Relaxed point defects in TiZrN4Zn2 (Pc)

Each is one defect in a periodic cell, named by the atoms that it adds and removes. Nearby atoms may have rearranged, and its site needn't be the most stable one. Unless it was free, the lattice is the bulk crystal's, which may come from another functional.

N in place of one Ti atom (N33Ti7Zn16Zr8, charge -2, atomic moments summing to 0.7 μB), loosely relaxed in r2SCAN:
64
Lattice="-5.223 6.3957 -5.477 -5.223 -6.3957 -5.477 -5.2592 6.3957 5.486" pbc="T T T"
N -9.479 -0.716 -9.107
Ti -10.344 0.694 -8.135
N -11.738 2.418 -7.14
Zn -7.427 0.677 -6.254
N -9.399 0.753 -6.344
Zn -7.52 3.962 -6.269
Zn -12.752 4.076 -6.314
Zn -7.488 -2.233 -6.188
N -9.444 4.092 -6.237
Zr -5.182 2.228 -5.379
Zr -10.419 2.408 -5.417
Ti -10.386 5.639 -5.447
Zr -5.486 -4.189 -5.302
N -11.799 7.202 -4.57
N -11.798 3.999 -4.492
N -6.51 4.054 -4.477
N -6.65 -2.524 -4.381
N -6.568 0.901 -4.375
N -6.61 7.139 -4.411
Zn -7.471 -0.768 -3.669
Zn -12.816 5.699 -3.674
N -9.539 5.687 -3.665
N -9.446 -0.688 -3.604
Zn -7.591 5.597 -3.595
N -4.249 -4.108 -3.521
N -4.211 2.298 -3.501
Zn -7.552 2.436 -3.506
N -4.146 -0.7 -3.398
N -9.484 2.389 -3.435
Zn -7.601 8.748 -3.381
Ti -5.177 0.648 -2.758
Zr -5.184 -2.364 -2.744
Ti -10.347 0.864 -2.664
Zr -5.147 3.985 -2.688
Zr -10.65 4.117 -2.697
Ti -10.392 7.194 -2.587
N -11.867 5.622 -1.871
N -6.513 -0.742 -1.762
N -11.826 2.31 -1.749
N -6.6 2.535 -1.697
N -6.389 5.722 -1.745
N -11.763 8.739 -1.733
N -9.041 4.79 -1.074
N -9.383 7.288 -1.045
N -9.537 0.739 -0.858
N -4.277 0.716 -0.852
Zn -2.372 0.674 -0.924
Zn -7.587 0.841 -0.905
Zn -7.494 7.195 -0.798
N -4.216 4.089 -0.75
Zn -7.217 4.167 -0.747
N -9.46 10.483 -0.747
N -9.704 4.012 -0.49
Ti -10.438 11.905 0.014
Zr -5.226 2.316 0.088
Ti -5.029 5.674 0.068
N -6.472 7.163 1.031
N -6.552 4.029 1.079
Zn -7.508 5.641 1.913
Zn -7.561 8.7 1.927
Zn -7.574 2.327 1.951
N -4.28 2.338 1.961
Zr -5.207 4.035 2.796
N -6.517 5.561 3.822

N in place of one Ti atom (N33Ti7Zn16Zr8, charge -4, atomic moments summing to 0.7 μB), loosely relaxed in r2SCAN:
64
Lattice="-5.223 6.3957 -5.477 -5.223 -6.3957 -5.477 -5.2592 6.3957 5.486" pbc="T T T"
N -9.463 -0.721 -9.118
N -9.474 2.292 -8.952
Ti -10.381 0.717 -8.227
N -11.771 2.421 -7.141
Zn -7.43 0.682 -6.252
N -9.391 0.779 -6.331
Zn -7.526 3.981 -6.26
Zn -12.772 4.077 -6.318
Zn -7.489 -2.224 -6.196
N -9.452 4.092 -6.239
Zr -5.406 -4.077 -5.373
Zr -5.206 2.262 -5.371
Zr -10.458 2.447 -5.414
Ti -10.4 5.621 -5.379
N -11.817 7.19 -4.574
N -11.78 4.008 -4.504
N -6.676 -2.528 -4.373
N -6.578 0.905 -4.369
N -6.543 4.046 -4.448
N -6.554 7.126 -4.381
Zn -7.495 -0.765 -3.671
Zn -12.785 5.644 -3.66
N -9.529 5.746 -3.691
N -9.47 -0.691 -3.604
Zn -7.591 5.596 -3.565
N -4.214 2.309 -3.502
N -9.496 2.355 -3.458
Zn -7.565 2.439 -3.499
N -4.161 -0.692 -3.38
Zn -7.592 8.723 -3.408
Zr -5.209 -2.351 -2.746
Ti -5.193 0.658 -2.731
Ti -10.377 0.841 -2.699
Zr -5.157 3.993 -2.672
Zr -10.519 4.099 -2.536
Ti -10.391 7.19 -2.55
N -11.851 5.628 -1.869
N -6.539 -0.738 -1.786
N -11.864 2.305 -1.748
N -6.573 2.506 -1.702
N -6.336 5.723 -1.707
N -11.778 8.744 -1.722
N -8.944 4.702 -1.26
N -9.381 7.365 -1.035
N -9.539 0.703 -0.885
Zn -2.363 0.705 -0.873
Zn -7.592 0.835 -0.908
N -4.282 0.709 -0.841
Zn -7.507 7.16 -0.793
Zn -7.228 4.142 -0.707
N -4.214 4.086 -0.749
N -9.48 10.5 -0.743
N -9.581 3.812 -0.586
Ti -5.033 5.724 -0.004
Ti -10.429 11.973 0.006
Zr -5.229 2.306 0.088
N -6.492 7.151 1.031
N -6.587 3.986 1.117
Zn -7.528 5.628 1.912
Zn -7.555 8.757 1.922
Zn -7.584 2.317 1.955
N -4.281 2.349 1.961
Zr -5.214 4.034 2.797
N -6.539 5.575 3.825

Zn in place of one N atom (N31Ti8Zn17Zr8, charge +1), loosely relaxed in r2SCAN:
64
Lattice="-5.223 6.3957 -5.477 -5.223 -6.3957 -5.477 -5.2592 6.3957 5.486" pbc="T T T"
N -9.451 -0.673 -9.08
Ti -10.573 0.624 -8.115
Zn -8.55 2.336 -7.584
N -11.81 2.387 -7.175
N -9.419 0.798 -6.428
Zn -7.467 -2.422 -6.264
N -9.406 3.984 -6.321
Zn -7.498 0.511 -6.157
Zn -12.806 4.028 -6.211
Zn -7.512 4.262 -6.133
Zr -10.511 2.351 -5.375
Zr -5.226 2.356 -5.435
Ti -10.353 5.653 -5.381
N -6.496 -2.396 -4.476
N -11.643 7.139 -4.505
N -6.454 7.172 -4.451
N -6.488 0.792 -4.41
N -11.755 4.011 -4.449
N -6.514 3.99 -4.435
Zn -7.557 -0.763 -3.582
N -9.478 -0.718 -3.63
N -4.237 -0.732 -3.611
Zn -12.765 5.64 -3.571
Zn -7.538 5.617 -3.61
N -9.466 5.67 -3.645
N -9.452 2.305 -3.489
N -4.185 2.303 -3.518
Zn -7.534 2.382 -3.523
N -9.454 8.709 -3.478
Ti -5.133 0.794 -2.75
Zr -5.151 4.009 -2.691
Ti -10.439 7.223 -2.712
Zr -5.384 -2.257 -2.628
Ti -10.396 0.831 -2.632
Zr -10.427 4.033 -2.633
N -6.529 5.647 -1.769
N -6.557 -0.787 -1.724
N -11.697 2.35 -1.696
N -6.464 2.396 -1.743
N -11.74 5.566 -1.723
N -11.803 8.749 -1.75
N -9.45 0.681 -0.861
N -4.205 0.678 -0.893
Zn -7.515 0.8 -0.889
Zn -7.504 4.06 -0.87
N -9.515 7.117 -0.897
Zn -2.261 0.791 -0.83
N -4.169 4.105 -0.772
Zn -7.588 7.19 -0.807
N -9.497 10.465 -0.758
N -9.427 4.114 -0.741
Zr -5.074 2.356 0.034
Ti -10.345 5.601 0.041
Zr -10.337 2.359 0.126
Ti -5.139 5.561 0.13
Ti -10.362 12.033 0.055
N -6.439 4.093 0.924
N -6.517 7.172 1.024
Zn -7.683 2.421 1.252
Zn -7.56 5.644 1.901
Zn -2.29 2.348 1.954
Zn -7.523 8.754 1.972
Zr -5.275 4.032 2.832
N -6.526 5.628 3.75

Zn in place of one N atom (N31Ti8Zn17Zr8, charge +3), loosely relaxed in r2SCAN:
64
Lattice="-5.223 6.3957 -5.477 -5.223 -6.3957 -5.477 -5.2592 6.3957 5.486" pbc="T T T"
N -9.415 -0.712 -9.101
N -9.427 2.32 -8.959
Ti -10.352 0.821 -8.146
N -11.742 2.362 -7.225
N -9.431 0.73 -6.373
Zn -7.489 -2.327 -6.268
Zn -7.484 0.753 -6.309
Zn -12.811 4.052 -6.255
N -9.417 4.121 -6.281
Zn -7.516 3.7 -6.105
Zr -10.425 2.402 -5.432
Ti -10.495 5.624 -5.408
Ti -5.117 5.618 -5.279
N -6.532 -2.394 -4.485
N -11.742 4.032 -4.489
N -6.471 4.034 -4.459
N -11.715 7.158 -4.468
N -6.452 7.163 -4.451
N -6.468 0.789 -4.432
Zn -7.581 -0.767 -3.592
N -9.527 -0.707 -3.597
N -4.194 -0.724 -3.574
Zn -12.743 5.632 -3.562
Zn -7.524 5.623 -3.573
N -9.466 5.695 -3.621
N -9.415 2.334 -3.519
N -4.199 2.288 -3.486
Zn -7.496 2.383 -3.528
Ti -5.245 0.823 -2.784
Ti -10.351 0.885 -2.776
Zr -5.336 -2.389 -2.718
Zr -10.423 4.057 -2.665
Ti -10.368 7.137 -2.692
Zr -5.176 4.022 -2.631
Zn -3.089 -0.788 -1.773
N -6.51 -0.79 -1.707
N -11.724 2.406 -1.746
N -6.517 2.365 -1.743
N -11.687 5.628 -1.702
N -6.459 5.598 -1.7
N -11.746 8.763 -1.717
N -9.555 0.665 -0.917
Zn -7.595 0.746 -0.876
N -4.195 0.691 -0.873
N -9.448 7.092 -0.872
Zn -7.508 7.159 -0.904
Zn -7.51 4.006 -0.838
N -9.434 4.096 -0.75
N -4.192 4.076 -0.755
N -9.518 10.514 -0.779
Zn -2.284 1.114 -0.654
Ti -10.354 5.615 0.035
Ti -5.088 5.621 0.01
Zr -10.353 2.349 0.069
Zr -5.207 2.322 0.053
Zr -10.352 8.766 0.065
N -6.527 3.963 0.989
N -6.473 7.22 1.008
Zn -7.52 5.612 1.49
Zn -2.305 2.352 1.936
N -4.227 2.323 1.989
Zn -7.54 2.355 1.963
Zn -7.534 8.758 1.951
Zr -5.202 3.953 2.756

Zn in place of one N atom (N31Ti8Zn17Zr8, charge +5), loosely relaxed in r2SCAN:
64
Lattice="-5.223 6.3957 -5.477 -5.223 -6.3957 -5.477 -5.2592 6.3957 5.486" pbc="T T T"
N -9.392 -0.718 -9.071
N -9.431 2.309 -8.962
Ti -10.333 0.83 -8.107
N -11.726 2.342 -7.235
N -9.417 0.738 -6.365
Zn -7.484 -2.309 -6.268
Zn -7.47 0.754 -6.305
Zn -12.819 4.091 -6.27
N -9.384 4.096 -6.286
Zn -7.567 3.566 -6.064
Zr -10.443 2.406 -5.443
Ti -10.608 5.631 -5.296
Ti -5.081 5.613 -5.22
N -6.513 -2.388 -4.501
N -11.712 4.053 -4.507
N -6.453 4.063 -4.509
N -11.726 7.139 -4.505
N -6.46 7.139 -4.519
N -6.456 0.797 -4.439
Zn -7.573 -0.764 -3.591
N -9.51 -0.708 -3.604
N -4.183 -0.727 -3.567
Zn -7.525 5.627 -3.602
N -9.475 5.693 -3.622
N -4.206 2.292 -3.485
N -9.385 2.352 -3.542
Zn -7.478 2.414 -3.542
Zn -12.739 5.638 -3.516
Ti -10.292 0.914 -2.798
Ti -5.311 0.871 -2.793
Zr -5.363 -2.403 -2.721
Zr -10.394 4.048 -2.633
Zr -5.161 4.035 -2.606
Ti -10.341 7.123 -2.629
N -11.704 2.386 -1.771
N -6.514 2.36 -1.759
N -6.525 -0.794 -1.729
Zn -3.37 -0.776 -1.75
N -11.672 5.633 -1.699
N -6.449 5.597 -1.71
N -11.717 8.778 -1.74
N -9.57 0.637 -0.938
Zn -7.619 0.72 -0.917
N -4.194 0.72 -0.866
N -9.43 7.087 -0.872
Zn -7.495 7.15 -0.915
Zn -7.496 4.012 -0.848
N -9.512 10.53 -0.783
N -9.417 4.098 -0.736
N -4.184 4.064 -0.738
Zn -2.366 1.257 -0.622
Zr -5.238 2.318 0.044
Ti -10.363 5.592 0.035
Ti -5.057 5.618 0.036
Zr -10.328 2.316 0.067
Zr -10.314 8.789 0.069
N -6.523 3.98 1.023
N -6.465 7.209 1.058
Zn -7.581 5.614 1.377
Zn -2.285 2.315 1.93
N -4.199 2.3 1.969
Zn -7.545 2.368 1.967
Zn -7.542 8.74 1.963
Zr -5.116 3.909 2.742

Zn in place of one N atom (N31Ti8Zn17Zr8, charge -1), loosely relaxed in r2SCAN:
64
Lattice="-5.223 6.3957 -5.477 -5.223 -6.3957 -5.477 -5.2592 6.3957 5.486" pbc="T T T"
N -9.409 -0.715 -9.056
Ti -10.391 0.736 -8.254
N -11.776 2.471 -7.2
Zn -7.494 -2.292 -6.251
N -9.428 0.72 -6.342
Zn -7.5 0.721 -6.297
Zn -7.516 3.75 -6.165
Zn -12.786 4.068 -6.234
N -9.433 4.077 -6.233
Ti -10.33 5.613 -5.472
Zr -10.446 2.342 -5.417
Ti -5.158 5.61 -5.388
N -6.496 -2.38 -4.467
N -6.449 0.776 -4.445
N -6.5 3.931 -4.394
N -11.776 4.002 -4.446
N -11.708 7.151 -4.442
N -6.478 7.257 -4.331
N -4.216 -0.72 -3.651
Zn -7.514 -0.769 -3.572
N -9.476 -0.731 -3.607
Zn -12.736 5.612 -3.563
Zn -7.523 5.592 -3.617
N -9.457 5.682 -3.635
N -4.188 -4.072 -3.502
Zn -7.506 2.316 -3.5
N -4.161 2.289 -3.516
N -9.431 2.378 -3.536
Zr -5.186 -2.374 -2.662
Ti -10.292 0.791 -2.695
Ti -5.095 0.751 -2.748
Zr -10.447 4.02 -2.696
Zr -5.15 4.023 -2.692
Ti -10.403 7.182 -2.748
N -6.462 -0.774 -1.705
Zn -1.77 -0.666 -1.728
N -6.509 2.346 -1.737
N -11.76 2.482 -1.692
N -11.708 5.616 -1.686
N -6.452 5.615 -1.746
N -11.736 8.654 -1.733
Zn -7.513 7.202 -0.957
N -9.471 0.71 -0.885
N -4.176 0.707 -0.895
Zn -7.499 4.008 -0.899
N -9.443 7.102 -0.89
Zn -7.519 0.746 -0.832
N -9.417 4.091 -0.772
N -4.195 4.071 -0.759
N -9.518 10.506 -0.8
Zn -2.34 1.199 -0.532
Zr -5.232 2.384 0.043
Ti -10.358 5.626 -0.016
Ti -5.094 5.665 -0.012
Zr -10.354 2.402 0.069
Zr -10.403 8.732 0.061
N -6.549 3.919 0.909
N -6.5 7.175 0.872
Zn -7.546 5.565 1.515
Zn -7.536 2.338 1.95
N -4.233 2.296 1.965
Zn -2.312 2.477 2
Zn -7.496 8.672 1.976
Zr -5.258 3.983 2.766

Zn in place of one N atom (N31Ti8Zn17Zr8, charge -3), loosely relaxed in r2SCAN:
64
Lattice="-5.223 6.3957 -5.477 -5.223 -6.3957 -5.477 -5.2592 6.3957 5.486" pbc="T T T"
N -9.431 -0.696 -9.096
N -9.419 2.309 -8.971
Ti -10.374 0.74 -8.177
Zn -7.151 2.361 -7.28
N -11.767 2.391 -7.184
N -9.492 0.69 -6.351
Zn -7.514 -2.434 -6.256
Zn -12.781 4.033 -6.23
N -9.478 4.087 -6.212
Zn -7.538 4.313 -6.166
Zn -7.562 0.478 -6.079
Zr -5.2 -4.029 -5.387
Zr -10.402 2.335 -5.39
Zr -5.32 2.38 -5.427
Ti -10.363 5.654 -5.362
N -11.739 7.109 -4.599
N -6.529 -2.437 -4.458
N -6.49 7.194 -4.453
N -11.777 4.008 -4.442
N -6.537 4.075 -4.398
N -6.488 0.71 -4.332
N -9.46 -0.701 -3.631
N -4.216 -0.732 -3.619
Zn -12.759 5.628 -3.569
N -9.458 5.651 -3.633
Zn -7.539 -0.883 -3.538
N -9.461 2.32 -3.485
N -4.168 2.32 -3.51
Zn -7.551 2.379 -3.537
Zn -7.535 5.688 -3.547
Ti -5.144 0.8 -2.803
Ti -10.399 0.687 -2.679
Zr -10.432 4.044 -2.664
Zr -5.175 4.01 -2.726
Ti -10.531 7.245 -2.665
Zr -5.209 -2.353 -2.621
N -6.514 2.398 -1.767
N -6.497 5.659 -1.751
N -6.538 -0.844 -1.75
N -11.773 2.404 -1.706
N -11.761 5.516 -1.681
Zn -7.519 0.729 -0.96
N -9.458 0.73 -0.874
N -4.241 0.708 -0.901
Zn -7.526 4.072 -0.925
N -9.504 7.097 -0.852
Zn -2.313 0.861 -0.831
N -9.44 4.069 -0.752
N -4.214 4.075 -0.784
Zn -7.556 7.189 -0.828
N -9.494 10.502 -0.752
Zr -5.147 2.339 0.025
Ti -10.351 5.631 0.019
Ti -10.375 12.016 0.007
Ti -5.18 5.556 0.068
N -6.539 4.096 0.868
N -6.52 7.188 1.024
Zn -7.584 2.395 1.463
N -4.255 2.327 1.936
Zn -7.553 5.652 1.873
Zn -2.325 2.359 1.979
Zn -7.511 8.764 1.967
Zr -5.318 3.98 2.795
N -6.512 5.773 3.746

Zn in place of one N atom (N31Ti8Zn17Zr8, charge +2, atomic moments summing to 0.7 μB), loosely relaxed in r2SCAN:
64
Lattice="-5.223 6.3957 -5.477 -5.223 -6.3957 -5.477 -5.2592 6.3957 5.486" pbc="T T T"
N -9.448 -0.68 -9.076
Ti -10.572 0.61 -8.098
Zn -8.537 2.349 -7.506
N -11.769 2.373 -7.204
N -9.415 0.794 -6.421
Zn -7.49 -2.392 -6.276
N -9.403 3.983 -6.324
Zn -7.49 0.493 -6.153
Zn -12.8 4.024 -6.211
Zn -7.511 4.291 -6.124
Zr -5.2 -4.033 -5.433
Zr -10.51 2.348 -5.36
Zr -5.216 2.36 -5.425
Ti -10.361 5.656 -5.384
N -6.501 -2.404 -4.482
N -11.751 4.008 -4.455
N -11.679 7.159 -4.513
N -6.481 0.784 -4.414
N -6.512 3.995 -4.439
N -6.448 7.185 -4.445
N -9.465 5.687 -3.657
Zn -7.557 -0.769 -3.598
N -9.479 -0.724 -3.635
N -4.236 -0.729 -3.618
Zn -12.765 5.646 -3.576
Zn -7.538 5.625 -3.623
N -9.452 2.303 -3.486
N -4.18 2.3 -3.517
Zn -7.531 2.379 -3.524
N -9.458 8.708 -3.475
Ti -10.376 0.805 -2.664
Ti -5.132 0.802 -2.749
Zr -5.149 4.001 -2.698
Zr -10.411 4.065 -2.664
Ti -10.448 7.242 -2.695
Zr -5.38 -2.262 -2.638
N -6.512 5.655 -1.768
N -11.776 8.734 -1.754
N -6.539 -0.801 -1.735
N -11.717 2.358 -1.689
N -6.472 2.397 -1.741
N -11.726 5.562 -1.726
N -9.446 0.722 -0.862
N -4.215 0.68 -0.893
Zn -7.51 0.787 -0.909
Zn -7.502 4.055 -0.882
N -9.506 7.11 -0.895
Zn -2.277 0.768 -0.848
N -4.186 4.105 -0.766
Zn -7.582 7.197 -0.801
N -9.487 10.474 -0.759
N -9.423 4.072 -0.744
Zr -5.094 2.354 0.047
Ti -10.323 5.595 0.049
Ti -5.149 5.553 0.126
Ti -10.333 12.039 0.07
N -6.468 4.077 0.926
N -6.517 7.176 1.031
Zn -7.683 2.424 1.359
Zn -7.56 5.643 1.898
Zn -2.305 2.348 1.955
Zn -7.518 8.761 1.98
Zr -5.275 4.023 2.838
N -6.512 5.63 3.746

Zn in place of one N atom (N31Ti8Zn17Zr8, charge +4, atomic moments summing to 0.6 μB), loosely relaxed in r2SCAN:
64
Lattice="-5.223 6.3957 -5.477 -5.223 -6.3957 -5.477 -5.2592 6.3957 5.486" pbc="T T T"
N -9.406 -0.716 -9.083
N -9.429 2.315 -8.962
Ti -10.341 0.833 -8.121
N -11.73 2.351 -7.236
N -9.423 0.733 -6.369
Zn -7.486 -2.313 -6.269
Zn -7.476 0.749 -6.307
Zn -12.817 4.083 -6.266
N -9.396 4.107 -6.284
Zn -7.542 3.62 -6.09
Zr -10.428 2.409 -5.443
Ti -10.556 5.633 -5.331
Ti -5.101 5.612 -5.245
N -6.51 -2.383 -4.498
N -11.719 4.044 -4.504
N -6.464 4.046 -4.485
N -11.722 7.142 -4.505
N -6.462 7.155 -4.488
N -6.459 0.794 -4.437
Zn -7.577 -0.763 -3.592
N -9.52 -0.708 -3.602
N -4.187 -0.728 -3.576
Zn -7.526 5.627 -3.588
N -9.473 5.692 -3.623
N -9.403 2.342 -3.529
N -4.204 2.289 -3.483
Zn -7.488 2.397 -3.541
Zn -12.744 5.633 -3.544
Ti -10.325 0.9 -2.784
Ti -5.283 0.851 -2.777
Zr -5.345 -2.383 -2.701
Zr -5.168 4.035 -2.613
Zr -10.413 4.053 -2.637
Ti -10.355 7.132 -2.637
Zn -3.214 -0.784 -1.759
N -11.719 2.394 -1.762
N -6.512 2.358 -1.757
N -6.529 -0.792 -1.728
N -11.685 5.631 -1.71
N -6.457 5.596 -1.708
N -11.728 8.76 -1.736
N -9.568 0.648 -0.927
Zn -7.614 0.732 -0.903
N -4.201 0.702 -0.874
N -9.436 7.089 -0.876
Zn -7.497 7.155 -0.91
Zn -7.499 4.007 -0.842
N -9.516 10.522 -0.778
N -9.421 4.094 -0.741
N -4.187 4.07 -0.744
Zn -2.339 1.199 -0.633
Zr -5.222 2.318 0.048
Ti -5.071 5.62 0.026
Zr -10.34 2.33 0.069
Ti -10.351 5.592 0.051
Zr -10.33 8.775 0.07
N -6.524 3.971 1.005
N -6.469 7.217 1.027
Zn -7.549 5.615 1.436
Zn -2.295 2.337 1.93
N -4.214 2.312 1.98
Zn -7.543 2.357 1.957
Zn -7.539 8.747 1.953
Zr -5.157 3.929 2.752

Zn in place of one N atom (N31Ti8Zn17Zr8, charge -2, atomic moments summing to 0.7 μB), loosely relaxed in r2SCAN:
64
Lattice="-5.223 6.3957 -5.477 -5.223 -6.3957 -5.477 -5.2592 6.3957 5.486" pbc="T T T"
N -9.432 -0.695 -9.103
N -9.408 2.309 -8.974
Ti -10.356 0.752 -8.18
Zn -7.155 2.346 -7.287
N -11.764 2.391 -7.187
N -9.487 0.694 -6.35
Zn -7.518 -2.439 -6.258
Zn -12.785 4.032 -6.232
N -9.472 4.084 -6.214
Zn -7.531 4.304 -6.158
Zn -7.558 0.47 -6.067
Zr -5.203 -4.026 -5.392
Zr -10.408 2.338 -5.397
Zr -5.296 2.374 -5.409
Ti -10.37 5.653 -5.379
N -11.732 7.118 -4.598
N -6.521 -2.428 -4.463
N -6.482 7.192 -4.452
N -11.781 4.01 -4.443
N -6.543 4.074 -4.391
N -6.497 0.715 -4.323
N -9.477 -0.702 -3.632
N -4.219 -0.733 -3.626
Zn -12.756 5.641 -3.565
N -9.471 5.654 -3.63
Zn -7.547 -0.879 -3.535
N -9.47 2.315 -3.482
N -4.193 2.32 -3.519
Zn -7.556 2.383 -3.531
Zn -7.538 5.687 -3.542
Ti -5.156 0.788 -2.801
Ti -10.417 0.707 -2.694
Zr -10.447 4.04 -2.671
Zr -5.185 4.019 -2.724
Ti -10.475 7.214 -2.687
Zr -5.203 -2.354 -2.621
N -6.517 2.399 -1.753
N -6.533 -0.843 -1.747
N -11.778 2.399 -1.711
N -11.756 5.512 -1.667
N -6.494 5.66 -1.74
Zn -7.519 0.73 -0.959
N -9.46 0.728 -0.874
N -4.239 0.705 -0.899
Zn -7.521 4.069 -0.91
N -9.515 7.11 -0.866
Zn -2.312 0.853 -0.834
N -9.438 4.071 -0.752
N -4.216 4.076 -0.782
Zn -7.558 7.19 -0.825
N -9.506 10.486 -0.763
Zr -5.142 2.336 0.012
Ti -10.351 5.602 0.017
Ti -5.185 5.561 0.049
Ti -10.369 12.04 0.007
N -6.534 4.092 0.882
N -6.527 7.194 1.035
Zn -7.575 2.395 1.448
Zn -7.553 5.645 1.885
N -4.258 2.326 1.96
Zn -2.319 2.358 1.98
Zn -7.529 8.774 1.958
Zr -5.284 4.013 2.786
N -6.504 5.762 3.761

Zn in place of one Zr atom (N32Ti8Zn17Zr7, charge -2), loosely relaxed in r2SCAN:
64
Lattice="-5.223 6.3957 -5.477 -5.223 -6.3957 -5.477 -5.2592 6.3957 5.486" pbc="T T T"
N -9.445 -0.71 -9.114
Ti -10.414 0.799 -8.337
N -11.766 2.393 -7.238
N -9.46 0.72 -6.355
Zn -7.519 0.772 -6.318
Zn -12.772 4.032 -6.292
N -9.448 4.069 -6.279
Zn -7.493 -2.448 -6.214
Zn -7.517 4.069 -6.244
Ti -10.35 5.578 -5.51
Zr -10.441 2.362 -5.433
Zr -5.225 2.371 -5.425
N -11.774 4.001 -4.492
N -6.6 -2.304 -4.432
N -6.491 0.795 -4.418
N -6.56 3.968 -4.432
N -6.515 7.09 -4.403
N -11.722 7.182 -4.414
N -9.501 -0.695 -3.604
Zn -7.557 -0.739 -3.567
N -4.22 -0.714 -3.624
Zn -12.759 5.605 -3.592
N -9.491 5.643 -3.616
Zn -7.556 5.57 -3.56
N -4.193 -4.095 -3.514
N -9.466 2.308 -3.501
N -4.233 2.312 -3.501
Zn -7.537 2.361 -3.493
N -9.437 8.698 -3.498
Zr -5.246 -2.414 -2.799
Ti -10.364 7.091 -2.761
Ti -5.128 0.741 -2.742
Ti -10.389 0.771 -2.679
Zr -5.208 4.043 -2.686
Zr -10.508 3.926 -2.604
N -11.823 2.407 -1.779
N -6.469 -0.773 -1.685
N -6.544 2.397 -1.692
N -11.727 5.63 -1.699
N -6.491 5.596 -1.681
N -11.805 8.825 -1.684
N -9.44 0.703 -0.908
N -4.212 0.708 -0.876
N -9.491 7.113 -0.877
Zn -7.544 7.175 -0.879
Zn -7.502 0.763 -0.824
Zn -2.231 0.882 -0.789
Zn -7.52 4.042 -0.753
N -9.442 4.128 -0.765
N -4.221 4.087 -0.764
N -9.482 10.489 -0.751
Zn -9.995 2.382 0.035
Ti -10.398 5.601 -0.014
Ti -5.142 5.663 -0.023
Ti -10.394 12.108 -0.008
Zr -5.202 2.355 0.063
N -6.559 3.987 1.049
N -6.521 7.174 0.992
Zn -2.264 2.363 1.833
Zn -7.531 5.635 1.905
Zn -7.569 8.746 1.909
Zn -7.533 2.361 1.996
Zr -5.215 4.012 2.792
N -6.499 5.65 3.793

Zn in place of one Ti atom (N32Ti7Zn17Zr8, charge -2), loosely relaxed in r2SCAN:
64
Lattice="-5.223 6.3957 -5.477 -5.223 -6.3957 -5.477 -5.2592 6.3957 5.486" pbc="T T T"
N -9.467 -0.711 -9.119
Ti -10.366 0.765 -8.242
N -11.749 2.396 -7.196
N -9.446 0.718 -6.362
Zn -7.478 0.692 -6.302
Zn -12.776 4.036 -6.298
Zn -7.522 4.012 -6.269
Zn -7.488 -2.274 -6.239
N -9.451 4.089 -6.247
Zr -5.215 -4 -5.441
Zr -5.23 2.3 -5.399
Zr -10.431 2.396 -5.414
Ti -10.379 5.627 -5.449
N -11.776 3.993 -4.514
N -6.544 4.015 -4.468
N -11.762 7.185 -4.532
N -6.596 -2.473 -4.428
N -6.54 0.859 -4.401
N -6.494 7.156 -4.424
Zn -7.492 -0.767 -3.668
Zn -12.782 5.637 -3.651
N -9.455 -0.71 -3.626
Zn -7.538 5.611 -3.581
N -9.483 5.684 -3.627
N -4.218 -4.086 -3.51
N -4.157 -0.709 -3.49
N -9.475 2.313 -3.502
N -4.212 2.3 -3.509
Zn -7.55 2.395 -3.514
Ti -10.365 0.785 -2.755
Zr -5.237 -2.355 -2.717
Ti -5.143 0.728 -2.725
Zr -5.204 4.008 -2.697
Zr -10.491 4.087 -2.631
Ti -10.37 7.17 -2.645
N -11.81 5.629 -1.855
N -6.5 -0.771 -1.732
N -11.801 2.392 -1.72
N -6.524 2.419 -1.731
N -6.472 5.616 -1.694
N -11.773 8.764 -1.731
N -9.408 7.224 -0.977
N -9.496 0.708 -0.888
N -4.238 0.714 -0.865
Zn -7.552 0.789 -0.889
Zn -2.293 0.772 -0.837
N -9.402 3.946 -0.841
Zn -7.501 4.019 -0.778
N -4.215 4.088 -0.777
Zn -7.483 7.19 -0.845
N -9.48 10.473 -0.755
Ti -5.116 5.633 -0.02
Ti -10.396 12.009 -0.006
Zr -5.234 2.339 0.076
Zn -9.942 5.616 0.076
N -6.549 3.996 1.034
N -6.498 7.18 1.047
Zn -7.491 5.618 1.942
Zn -7.547 2.334 1.952
N -4.25 2.323 1.967
Zn -2.323 2.345 1.962
Zn -7.544 8.773 1.952
Zr -5.207 4.025 2.789
N -6.515 5.596 3.803
